Relaxed surfaces of Li2Hf3Te7 (R3)

Miller indices refer to the conventional cell with roughly a = 10.8 Å, c = 21.2 Å. A slab's termination, or an adsorbate's site, needn't be the most stable one. Unless it was free, the lattice is the bulk crystal's, which may come from another functional.

A (0001) slab (24 Hf, 16 Li and 56 Te atoms), relaxed in r2SCAN with the first 34 atoms held:
96
Lattice="10.7855 0 0 0 18.681 0 0 0 29.2359" pbc="T T F"
Te 2.284 0.445 12.776
Te 9.258 1.756 12.776
Te 5.393 3.114 12.77
Te 1.59 4.413 12.808
Te 8.419 5.757 12.808
Te 4.636 7.14 12.776
Te 0.776 8.511 12.808
Te 7.677 9.785 12.776
Te 3.865 11.097 12.776
Te 0 12.454 12.77
Te 6.983 13.753 12.808
Te 3.027 15.098 12.808
Te 10.028 16.48 12.776
Te 6.169 17.852 12.808
Li 9.986 3.944 14.618
Li 2.377 6.676 14.618
Li 9.208 8.061 14.618
Li 4.594 13.285 14.618
Li 7.769 16.017 14.618
Li 3.815 17.401 14.618
Te 4.574 0.802 16.449
Te 7.804 3.56 16.449
Te 3.8 4.978 16.449
Te 9.967 10.142 16.449
Te 2.411 12.901 16.449
Te 9.193 14.319 16.449
Te 0.81 2.211 16.516
Te 0 6.227 16.548
Te 6.903 7.533 16.516
Te 3.073 8.937 16.516
Te 6.203 11.552 16.516
Te 5.393 15.568 16.548
Te 1.51 16.874 16.516
Te 8.465 18.277 16.516
Li 2.35 0.462 8.218
Li 9.178 1.751 8.224
Li 4.681 7.147 8.187
Te 9.175 8.123 9.312
Te 4.56 13.233 9.321
Te 7.826 16.008 9.317
Te 6.858 1.309 9.418
Te 3.089 2.74 9.407
Te 9.999 3.99 9.355
Te 6.219 5.297 9.399
Te 2.345 6.665 9.354
Te 5.394 9.387 9.433
Te 1.514 10.639 9.374
Te 8.462 12.045 9.379
Te 0.807 14.666 9.384
Te 3.863 17.347 9.375
Te -0.001 18.647 9.432
Hf 7.088 7.625 11.047
Hf 6.103 11.712 11.048
Li 5.475 15.46 11.012
Hf 4.596 0.843 11.133
Hf 0.715 2.336 11.103
Hf 7.731 3.585 11.147
Hf 3.841 4.95 11.139
Li 10.698 6.348 11.056
Hf 3.004 8.84 11.075
Hf 10.023 10.228 11.077
Hf 2.327 12.888 11.057
Hf 9.221 14.201 11.071
Hf 1.657 16.798 11.099
Hf 8.381 18.059 11.067
Hf 8.439 5.658 18.142
Hf 2.347 0.405 18.2
Hf 9.219 1.717 18.22
Li 5.374 3.043 18.157
Hf 1.69 4.396 18.182
Hf 4.61 7.146 18.178
Hf 0.722 8.618 18.193
Hf 7.708 9.839 18.232
Hf 3.854 11.212 18.214
Li 0.015 12.519 18.172
Hf 7.039 13.826 18.213
Hf 6.097 17.849 18.208
Hf 2.973 15.041 18.261
Hf 10.025 16.39 18.254
Te 6.982 1.228 19.94
Te 2.99 2.586 19.938
Te 10.056 4.029 19.892
Te 2.271 6.686 19.886
Te 9.266 7.975 19.894
Te 5.385 9.347 19.877
Te 1.659 10.635 19.941
Te 8.351 12.016 19.948
Te 4.621 13.379 19.91
Te 7.679 16.001 19.914
Te 3.865 17.339 19.915
Te 0.007 18.674 19.89
Te 6.216 5.5 19.968
Te 0.769 14.752 19.952
Li 7.691 3.522 20.994
Li 3.842 4.844 20.986
Li 10.052 10.307 21.028

A (0001) slab (12 Hf, 8 Li and 28 Te atoms), relaxed in r2SCAN with the first 24 atoms held:
48
Lattice="10.7855 0 0 -5.3927 9.3405 0 0 0 27.4049" pbc="T T F"
Te 4.636 0.913 10.945
Te 7.677 3.558 10.945
Te 3.865 4.87 10.945
Te 0 6.227 10.939
Te 0.776 2.284 10.977
Te -3.803 7.526 10.977
Te 3.027 8.871 10.977
Li 2.377 0.449 12.787
Li 9.208 1.834 12.787
Li 4.594 7.058 12.787
Te -0.819 3.915 14.618
Te 2.411 6.674 14.618
Te -1.593 8.092 14.618
Te 0 0 14.717
Te 6.903 1.306 14.685
Te 3.073 2.71 14.685
Te 6.203 5.325 14.685
Li 0 6.227 16.298
Hf 4.626 0.871 16.388
Hf 0.712 2.345 16.369
Hf 7.718 3.571 16.388
Hf 3.834 4.899 16.388
Hf -3.718 7.551 16.369
Hf 3.006 8.785 16.369
Te 2.422 0.446 7.51
Te 9.188 1.874 7.51
Te 4.568 7.02 7.51
Te 5.393 3.114 7.578
Te 1.527 4.43 7.556
Te -2.32 5.803 7.556
Te 0.793 8.448 7.556
Li 0 0 9.195
Hf 7.034 1.347 9.192
Hf 3.042 2.575 9.192
Hf -0.763 3.973 9.235
Hf 6.101 5.418 9.192
Hf 2.333 6.693 9.235
Hf -1.57 8.014 9.235
Te 2.256 0.483 18.093
Te 9.239 1.712 18.093
Te 5.393 3.114 18.075
Te 4.683 7.145 18.093
Te 1.651 4.336 18.212
Te -2.463 5.743 18.212
Te 0.812 8.602 18.212
Li -0.776 3.966 19.156
Li 2.346 6.686 19.156
Li -1.57 8.029 19.156
